Relaxed surfaces of BaCu2O2 (I41/amd)

Miller indices refer to the conventional cell with roughly a = 5.7 Å, c = 10.1 Å. A slab's termination, or an adsorbate's site, needn't be the most stable one. Unless it was free, the lattice is the bulk crystal's, which may come from another functional.

A (110) slab (12 Ba, 24 Cu and 24 O atoms), relaxed in r2SCAN:
60
Lattice="8.1025 0 0 0 10.0334 0 0 0 27.9537" pbc="T T F"
Ba 4.178 9.059 7.596
O 2.96 6.687 8.133
O 3.232 1.059 8.166
Cu 2.042 5.261 8.915
Cu 4.26 2.281 8.997
Cu 1.787 7.733 9.038
Ba 1.161 1.256 9.633
O 4.921 3.711 9.916
O 1.304 3.887 9.869
O 5.204 8.86 9.946
Ba 4.917 6.199 9.985
Cu 5.804 0.613 10.131
O 0.983 8.747 10.3
Cu 6.217 2.799 10.8
Cu 0.074 4.853 10.806
Cu 3.86 9.63 11.055
Cu 2.16 7.717 11.373
O 7.087 1.338 11.595
O 7.139 5.987 11.812
Ba 3.02 3.625 11.906
O 2.961 0.947 11.971
Ba 7.172 8.585 11.979
O 3.09 6.303 12.138
Cu 8.02 2.473 12.708
Cu 6.173 4.805 12.813
Cu 1.94 9.888 13.021
Cu 4.183 7.385 13.109
O 0.896 3.512 13.845
Ba 5.042 1.085 13.86
O 5.144 3.718 13.859
Ba 1.064 6.101 14.069
O 5.21 8.529 14.083
O 0.962 8.735 14.069
Cu 1.923 2.368 14.819
Cu 4.166 4.871 14.907
Cu 8.035 9.822 15.115
Cu 6.189 7.489 15.22
O 3.016 1.286 15.79
Ba 7.037 3.568 15.949
O 3.145 5.964 15.957
Ba 3.086 8.641 16.023
O 7.07 0.97 16.116
O 7.122 6.355 16.334
Cu 3.946 2.7 16.556
Cu 2.246 4.614 16.873
Cu 7.992 7.816 17.128
Cu 6.033 9.87 17.123
O 5.123 3.73 17.629
Cu 0.302 5.63 17.798
Ba 1.19 1.183 17.943
O 0.902 3.843 17.982
O 1.186 8.728 18.012
O 4.802 8.904 18.059
Ba 4.945 6.273 18.295
Cu 4.319 2.717 18.89
Cu 1.847 7.298 18.931
Cu 4.065 0.245 19.013
O 3.146 1.671 19.796
O 2.875 6.076 19.762
Ba 1.928 4.042 20.333
